Relaxed structures from a DFT study of Au on Si's site at the 30° Shockley partial in Si (Fd-3m)

They can include metastable forms and reference structures, such as a clean host or a free molecule. Learned potentials proposed many of the starting structures, and made any amorphous part.

The defect in the dipole's cell (AuSi575, charge -1), relaxed in r2SCAN:
576
Lattice="20.5541 -18.8822 0.9265 19.5229 18.8822 -0.7957 0 0 15.3992" pbc="T T T"
Si 12.01 9.032 -0.331
Si 27.557 9.822 -0.254
Si 16.501 5.892 -0.16
Si 25.382 6.667 -0.174
Si 25.356 9.016 -0.179
Si 14.245 9.813 -0.21
Si 14.261 12.181 -0.186
Si 21.019 2.736 -0.056
Si 16.549 3.537 -0.098
Si 23.227 3.526 -0.077
Si 23.173 5.879 -0.127
Si 18.728 6.667 -0.128
Si 18.709 9.024 -0.141
Si 20.932 9.806 -0.134
Si 20.938 12.163 -0.103
Si 23.158 12.947 -0.127
Si 16.502 12.957 -0.117
Si 23.192 15.303 -0.058
Si 16.56 15.317 -0.039
Si 18.802 16.113 -0.011
Si 12.377 -0.41 0.138
Si 14.549 0.392 0.061
Si 25.755 -2.751 0.238
Si 12.417 -2.777 0.265
Si 10.283 -6.035 0.44
Si 10.28 -3.727 0.439
Si 30.328 -3.442 0.436
Si 30.323 -5.835 0.493
Si 8.044 -6.728 0.56
Si 5.875 -2.773 0.675
Si 32.599 -2.713 0.827
Si 5.95 -0.392 0.855
Si 3.787 0.413 0.953
Si 39.553 -0.399 1.08
Si 37.362 0.406 1.128
Si 4.063 2.769 1.181
Si 6.335 3.529 1.246
Si 32.824 -0.372 1.287
Si 6.382 5.893 1.319
Si 33.12 3.613 1.443
Si 33.141 5.952 1.493
Si 8.633 6.65 1.514
Si 28.702 6.716 1.615
Si 28.686 9.054 1.637
Si 10.898 9.844 1.562
Si 9.186 -0.624 1.719
Si 10.952 2.695 1.679
Si 30.911 2.878 1.657
Si 13.14 5.882 1.676
Si 26.507 5.894 1.739
Si 15.362 9.032 1.732
Si 24.351 2.742 1.847
Si 17.676 2.752 1.847
Si 13.176 3.518 1.757
Si 26.55 3.541 1.787
Si 19.844 5.879 1.806
Si 15.371 6.67 1.753
Si 22.061 6.662 1.799
Si 22.036 9.015 1.789
Si 17.593 9.811 1.781
Si 24.25 9.797 1.755
Si 24.252 12.146 1.779
Si 17.607 12.171 1.812
Si 19.836 12.955 1.831
Si 28.833 -0.376 1.94
Si 24.479 0.388 1.93
Si 19.897 3.525 1.859
Si 19.886 15.313 1.906
Si 22.11 16.11 1.889
Si 15.594 -0.398 2.033
Si 22.273 -0.402 1.963
Si 11.246 0.369 2.036
Si 17.796 0.404 1.978
Si 17.969 -16.106 2.111
Si 20.195 -15.307 2.098
Si 20.237 -5.889 2.136
Si 20.176 -3.533 2.089
Si 15.721 -2.752 2.12
Si 22.395 -2.755 2.099
Si 20.245 -12.947 2.18
Si 15.831 -12.15 2.225
Si 22.478 -12.165 2.194
Si 22.49 -9.804 2.21
Si 18.061 -9.023 2.239
Si 24.73 -9.04 2.23
Si 18.018 -6.671 2.18
Si 24.71 -6.677 2.201
Si 13.565 -5.905 2.241
Si 13.523 -3.551 2.189
Si 26.902 -3.526 2.206
Si 15.837 -9.801 2.253
Si 26.942 -5.89 2.284
Si 9.167 -2.884 2.33
Si 29.126 -2.703 2.293
Si 30.893 0.617 2.265
Si 29.232 -9.849 2.377
Si 11.385 -9.066 2.358
Si 11.371 -6.727 2.373
Si 31.456 -6.655 2.452
Si 6.94 -5.957 2.504
Si 6.959 -3.618 2.55
Si 33.703 -5.9 2.656
Si 33.747 -3.534 2.735
Si 7.258 0.365 2.702
Si 36.015 -2.765 2.82
Si 2.714 -0.402 2.869
Si 0.526 0.415 2.926
Si 36.294 -0.409 3.048
Si 34.129 0.39 3.137
Si 7.48 2.706 3.154
Si 34.207 2.773 3.319
Si 32.033 6.719 3.437
Si 9.75 3.435 3.535
Si 29.794 3.719 3.548
Si 9.758 5.826 3.474
Si 12 9.033 3.524
Si 29.792 6.027 3.551
Si 11.992 6.652 3.573
Si 14.236 9.817 3.645
Si 27.58 9.809 3.589
Si 14.318 2.737 3.723
Si 27.656 2.769 3.714
Si 16.496 5.885 3.694
Si 23.184 5.881 3.721
Si 18.723 6.665 3.723
Si 25.394 6.672 3.673
Si 18.707 9.023 3.709
Si 25.367 9.022 3.667
Si 20.93 9.807 3.716
Si 14.254 12.187 3.671
Si 20.944 12.165 3.744
Si 16.496 12.958 3.74
Si 23.166 12.952 3.72
Si 27.698 0.402 3.836
Si 21.028 2.741 3.793
Si 16.544 3.527 3.758
Si 23.236 3.527 3.77
Si 16.548 15.318 3.82
Si 23.213 15.31 3.784
Si 18.787 16.112 3.845
Si 18.945 -0.37 3.89
Si 25.526 -0.398 3.904
Si 14.438 0.388 3.943
Si 21.16 0.389 3.885
Si 21.277 -16.094 4.022
Si 23.521 -15.303 4.04
Si 16.843 -3.533 4.043
Si 23.525 -3.54 4.047
Si 19.039 -2.711 3.983
Si 12.225 -0.428 4.045
Si 16.891 -15.3 4.062
Si 16.932 -12.942 4.135
Si 23.577 -12.937 4.132
Si 19.153 -12.148 4.12
Si 25.912 -9.819 4.135
Si 21.349 -6.661 4.074
Si 16.894 -5.887 4.1
Si 23.58 -5.895 4.11
Si 12.413 -2.774 4.121
Si 25.746 -2.745 4.094
Si 25.83 -12.184 4.161
Si 19.179 -9.791 4.179
Si 14.712 -9.025 4.18
Si 21.417 -9.016 4.166
Si 14.686 -6.677 4.154
Si 28.101 -6.656 4.235
Si 12.508 -9.832 4.253
Si 28.132 -9.036 4.27
Si 10.242 -5.915 4.295
Si 30.336 -5.836 4.338
Si 10.223 -3.554 4.301
Si 30.347 -3.448 4.281
Si 8.044 -6.727 4.41
Si 5.917 -2.792 4.517
Si 6.132 -0.431 4.641
Si 32.63 -2.729 4.656
Si 30.937 0.616 4.72
Si 3.925 0.392 4.752
Si 32.988 -0.399 5.032
Si 39.493 -0.401 4.967
Si 37.305 0.413 5.033
Si 4.086 2.754 5.012
Si 6.35 3.52 5.08
Si 6.393 5.888 5.161
Si 33.137 3.62 5.264
Si 33.151 5.958 5.338
Si 30.937 2.868 5.378
Si 8.638 6.647 5.36
Si 10.883 9.844 5.423
Si 10.923 2.681 5.543
Si 13.129 5.87 5.529
Si 28.698 6.721 5.513
Si 28.685 9.057 5.51
Si 13.159 3.502 5.612
Si 26.543 3.545 5.638
Si 26.501 5.897 5.596
Si 15.363 6.662 5.603
Si 22.063 6.662 5.645
Si 15.358 9.026 5.58
Si 22.037 9.015 5.636
Si 17.591 9.806 5.63
Si 24.252 9.796 5.602
Si 24.248 12.145 5.632
Si 28.988 -0.355 5.69
Si 17.684 2.746 5.701
Si 24.346 2.744 5.705
Si 19.901 3.525 5.707
Si 19.846 5.88 5.654
Si 17.611 12.166 5.659
Si 19.84 12.953 5.677
Si 19.894 15.312 5.748
Si 22.122 16.109 5.729
Si 15.63 -0.398 5.84
Si 22.248 -0.402 5.842
Si 17.826 0.395 5.811
Si 24.444 0.391 5.825
Si 20.189 -5.801 5.937
Si 20.149 -3.472 5.912
Si 17.966 -16.094 5.974
Si 20.192 -15.272 5.963
Si 24.829 -9.027 6.039
Si 18.002 -6.66 6.025
Si 24.731 -6.667 6.045
Si 13.531 -3.555 6.039
Si 15.727 -2.752 5.963
Si 22.386 -2.754 5.951
Si 11.088 0.348 5.986
Si 20.257 -12.899 6.053
Si 15.838 -12.14 6.074
Si 22.492 -12.096 6.066
Si 15.831 -9.79 6.096
Si 22.629 -9.722 6.075
Si 18.052 -9.012 6.114
Si 13.572 -5.908 6.086
Si 26.957 -5.872 6.13
Si 26.922 -3.507 6.052
Si 29.157 -2.687 6.128
Si 29.213 -9.852 6.242
Si 11.383 -9.068 6.181
Si 11.376 -6.731 6.175
Si 31.446 -6.654 6.31
Si 9.142 -2.875 6.308
Si 6.934 -5.961 6.358
Si 6.942 -3.624 6.428
Si 33.691 -5.895 6.516
Si 33.731 -3.526 6.601
Si 35.994 -2.76 6.678
Si 2.778 -0.403 6.664
Si 0.586 0.406 6.731
Si 7.09 0.393 6.655
Si 36.154 -0.395 6.939
Si 9.141 -0.622 6.962
Si 33.945 0.425 7.048
Si 7.449 2.723 7.025
Si 34.162 2.787 7.175
Si 9.749 5.831 7.329
Si 32.031 6.718 7.283
Si 9.734 3.442 7.391
Si 29.851 3.543 7.383
Si 29.832 5.904 7.393
Si 11.987 6.651 7.425
Si 11.998 9.031 7.376
Si 27.565 9.822 7.44
Si 16.501 5.889 7.544
Si 25.383 6.668 7.525
Si 25.361 9.017 7.518
Si 14.236 9.812 7.493
Si 14.259 12.18 7.515
Si 27.846 0.414 7.63
Si 14.331 2.737 7.57
Si 21.019 2.736 7.645
Si 27.66 2.761 7.556
Si 16.551 3.533 7.608
Si 23.227 3.526 7.623
Si 23.173 5.879 7.573
Si 18.727 6.667 7.573
Si 18.708 9.024 7.559
Si 20.932 9.806 7.566
Si 20.939 12.163 7.596
Si 23.158 12.948 7.571
Si 16.501 12.956 7.583
Si 23.192 15.305 7.639
Si 25.632 -0.404 7.722
Si 21.117 0.381 7.749
Si 16.558 15.316 7.66
Si 18.801 16.109 7.687
Si 21.274 -6.661 7.784
Si 12.379 -0.411 7.838
Si 18.91 -0.397 7.771
Si 14.55 0.39 7.762
Si 21.292 -16.107 7.855
Si 16.863 -15.303 7.916
Si 23.537 -15.325 7.871
Si 23.527 -5.934 7.927
Si 23.521 -3.564 7.888
Si 16.834 -3.535 7.898
Si 25.746 -2.758 7.936
Si 19.043 -2.748 7.86
Si 23.591 -12.969 7.959
Si 16.926 -12.943 7.987
Si 25.834 -12.197 8.008
Si 19.14 -12.105 7.988
Si 25.863 -9.828 8.019
Si 14.697 -9.031 8.029
Au 21.367 -9.04 7.986
Si 14.675 -6.681 8.011
Si 16.885 -5.887 7.954
Si 12.421 -2.779 7.965
Si 12.487 -9.817 8.103
Si 19.085 -9.74 8.103
Si 28.095 -9.045 8.142
Si 28.086 -6.663 8.089
Si 10.286 -6.037 8.139
Si 10.283 -3.728 8.138
Si 30.328 -3.444 8.138
Si 30.321 -5.836 8.196
Si 8.046 -6.729 8.258
Si 5.877 -2.776 8.375
Si 32.598 -2.715 8.528
Si 5.953 -0.396 8.554
Si 3.789 0.406 8.649
Si 39.551 -0.405 8.775
Si 37.359 0.398 8.827
Si 4.067 2.759 8.875
Si 6.336 3.527 8.948
Si 32.82 -0.375 8.985
Si 6.382 5.891 9.022
Si 33.111 3.605 9.142
Si 33.13 5.943 9.192
Si 8.63 6.647 9.217
Si 28.7 6.715 9.314
Si 28.684 9.053 9.337
Si 10.881 9.841 9.273
Si 9.186 -0.626 9.418
Si 10.95 2.694 9.379
Si 30.903 2.869 9.356
Si 13.138 5.881 9.376
Si 26.505 5.892 9.439
Si 15.36 9.032 9.432
Si 24.349 2.736 9.547
Si 13.174 3.517 9.457
Si 26.547 3.538 9.487
Si 19.844 5.878 9.506
Si 15.369 6.669 9.453
Si 22.061 6.662 9.499
Si 22.039 9.015 9.487
Si 17.592 9.81 9.481
Si 24.254 9.797 9.452
Si 24.253 12.146 9.478
Si 17.607 12.17 9.511
Si 19.836 12.954 9.53
Si 28.825 -0.387 9.64
Si 24.473 0.38 9.629
Si 17.679 2.744 9.555
Si 19.898 3.523 9.56
Si 19.886 15.311 9.605
Si 22.112 16.106 9.588
Si 15.594 -0.399 9.736
Si 22.269 -0.418 9.661
Si 11.246 0.367 9.735
Si 17.8 0.392 9.693
Si 17.963 -16.117 9.808
Si 20.187 -15.321 9.796
Si 20.229 -5.934 9.784
Si 20.17 -3.566 9.783
Si 15.722 -2.753 9.824
Si 22.386 -2.775 9.792
Si 20.245 -12.968 9.873
Si 22.504 -12.278 9.935
Si 15.814 -12.155 9.922
Si 22.487 -9.976 9.877
Si 24.684 -9.095 9.922
Si 17.997 -6.674 9.881
Si 24.665 -6.724 9.876
Si 13.565 -5.905 9.946
Si 13.524 -3.552 9.892
Si 26.888 -3.547 9.902
Si 15.747 -9.809 9.978
Si 17.934 -9.024 9.965
Si 26.903 -5.916 9.974
Si 9.169 -2.886 10.029
Si 29.113 -2.717 9.991
Si 30.885 0.608 9.964
Si 29.209 -9.852 10.097
Si 11.381 -9.066 10.059
Si 11.371 -6.728 10.076
Si 31.45 -6.658 10.155
Si 6.942 -5.96 10.203
Si 6.961 -3.622 10.248
Si 33.698 -5.903 10.357
Si 33.743 -3.539 10.435
Si 7.257 0.362 10.402
Si 36.012 -2.772 10.519
Si 2.717 -0.408 10.57
Si 0.525 0.397 10.623
Si 36.288 -0.418 10.745
Si 34.123 0.383 10.836
Si 7.479 2.702 10.856
Si 34.198 2.764 11.017
Si 32.023 6.715 11.137
Si 9.749 3.433 11.236
Si 29.789 3.712 11.247
Si 9.756 5.825 11.175
Si 11.998 9.032 11.226
Si 29.785 6.021 11.251
Si 11.991 6.65 11.274
Si 14.235 9.817 11.345
Si 27.58 9.807 11.292
Si 14.318 2.736 11.423
Si 27.651 2.762 11.413
Si 16.496 5.884 11.394
Si 23.183 5.877 11.42
Si 18.723 6.665 11.422
Si 25.393 6.67 11.372
Si 18.709 9.023 11.407
Si 25.367 9.021 11.367
Si 20.932 9.807 11.414
Si 14.253 12.186 11.37
Si 20.944 12.165 11.444
Si 23.167 12.95 11.419
Si 16.495 12.956 11.44
Si 27.69 0.394 11.535
Si 21.027 2.734 11.492
Si 16.544 3.526 11.459
Si 23.235 3.522 11.47
Si 16.547 15.316 11.52
Si 23.214 15.307 11.484
Si 18.787 16.107 11.545
Si 18.955 -0.405 11.603
Si 25.519 -0.411 11.602
Si 14.438 0.387 11.644
Si 21.16 0.379 11.584
Si 21.278 -16.12 11.713
Si 21.342 -6.721 11.733
Si 23.515 -3.563 11.74
Si 16.843 -3.538 11.75
Si 19.055 -2.762 11.701
Si 12.225 -0.429 11.746
Si 23.534 -15.366 11.758
Si 16.882 -15.314 11.757
Si 16.915 -12.957 11.826
Si 23.602 -13.025 11.849
Si 19.136 -12.175 11.804
Si 19.135 -9.819 11.829
Si 21.377 -9.086 11.765
Si 16.895 -5.888 11.805
Si 23.561 -5.923 11.794
Si 12.413 -2.775 11.823
Si 25.734 -2.76 11.789
Si 25.825 -12.199 11.868
Si 25.845 -9.83 11.861
Si 14.667 -9.027 11.905
Si 14.684 -6.678 11.862
Si 28.077 -6.669 11.929
Si 12.476 -9.835 11.972
Si 28.084 -9.049 11.992
Si 10.241 -5.916 11.997
Si 30.319 -5.845 12.036
Si 10.223 -3.555 12.002
Si 30.338 -3.457 11.979
Si 8.043 -6.728 12.112
Si 5.919 -2.799 12.216
Si 6.137 -0.44 12.342
Si 32.624 -2.735 12.356
Si 30.931 0.609 12.42
Si 3.929 0.372 12.463
Si 32.983 -0.405 12.732
Si 39.491 -0.407 12.668
Si 37.299 0.399 12.73
Si 4.096 2.726 12.734
Si 6.351 3.513 12.785
Si 6.393 5.883 12.865
Si 33.132 3.613 12.963
Si 33.14 5.951 13.037
Si 30.932 2.861 13.077
Si 8.637 6.645 13.063
Si 10.88 9.843 13.123
Si 10.923 2.68 13.243
Si 13.13 5.87 13.228
Si 28.695 6.718 13.214
Si 28.675 9.055 13.219
Si 13.159 3.502 13.311
Si 26.541 3.541 13.338
Si 26.499 5.894 13.297
Si 15.363 6.664 13.301
Si 22.063 6.661 13.344
Si 15.363 9.027 13.276
Si 22.037 9.014 13.335
Si 17.595 9.806 13.328
Si 24.251 9.795 13.302
Si 24.247 12.143 13.333
Si 28.982 -0.363 13.388
Si 17.685 2.742 13.399
Si 24.344 2.738 13.405
Si 19.901 3.524 13.405
Si 19.847 5.879 13.352
Si 17.612 12.165 13.358
Si 19.84 12.952 13.378
Si 19.892 15.309 13.449
Si 22.12 16.103 13.431
Si 15.631 -0.4 13.541
Si 22.245 -0.413 13.541
Si 17.828 0.389 13.509
Si 24.441 0.383 13.523
Si 20.173 -3.556 13.636
Si 22.388 -2.768 13.648
Si 17.955 -16.114 13.667
Si 20.184 -15.318 13.652
Si 20.236 -12.96 13.723
Si 22.47 -12.182 13.738
Si 22.477 -9.821 13.732
Si 18.012 -6.678 13.727
Si 24.705 -6.682 13.741
Si 20.236 -5.916 13.667
Si 13.53 -3.555 13.742
Si 26.911 -3.519 13.749
Si 15.728 -2.753 13.667
Si 11.087 0.348 13.685
Si 15.826 -12.154 13.766
Si 15.82 -9.805 13.796
Si 18.041 -9.031 13.765
Si 24.716 -9.046 13.772
Si 13.571 -5.907 13.79
Si 26.941 -5.888 13.827
Si 29.148 -2.695 13.826
Si 29.209 -9.853 13.942
Si 11.369 -9.068 13.897
Si 11.374 -6.731 13.879
Si 31.442 -6.656 14.005
Si 9.141 -2.875 14.008
Si 6.933 -5.962 14.059
Si 6.941 -3.625 14.13
Si 33.689 -5.896 14.214
Si 33.73 -3.527 14.301
Si 35.993 -2.762 14.379
Si 2.776 -0.412 14.372
Si 0.586 0.402 14.433
Si 7.091 0.391 14.356
Si 36.153 -0.397 14.642
Si 9.141 -0.623 14.663
Si 33.945 0.423 14.747
Si 7.453 2.72 14.727
Si 34.161 2.786 14.875
Si 9.752 5.83 15.029
Si 32.033 6.717 14.985
Si 9.736 3.441 15.092
Si 29.852 3.544 15.084
Si 29.833 5.905 15.094
Si 11.99 6.652 15.124
Si 27.849 0.416 15.329
Si 14.331 2.739 15.268
Si 27.662 2.763 15.256
Si 25.636 -0.4 15.422
Si 21.119 0.381 15.446
Si 18.914 -0.404 15.463
Si 21.291 -16.111 15.557
Si 16.864 -15.312 15.613
Si 23.533 -15.323 15.578
Si 21.351 -6.68 15.615
Si 16.84 -3.54 15.598
Si 23.529 -3.542 15.593
Si 19.05 -2.759 15.552
Si 16.913 -12.954 15.68
Si 23.582 -12.961 15.662
Si 19.137 -12.169 15.66
Si 25.827 -12.194 15.707
Si 19.149 -9.811 15.693
Si 25.845 -9.823 15.711
Si 14.715 -9.034 15.735
Si 21.378 -9.038 15.667
Si 14.683 -6.683 15.71
Si 16.896 -5.895 15.654
Si 23.579 -5.901 15.654
Si 12.497 -9.818 15.808
Si 28.088 -9.042 15.835
Si 28.087 -6.66 15.785
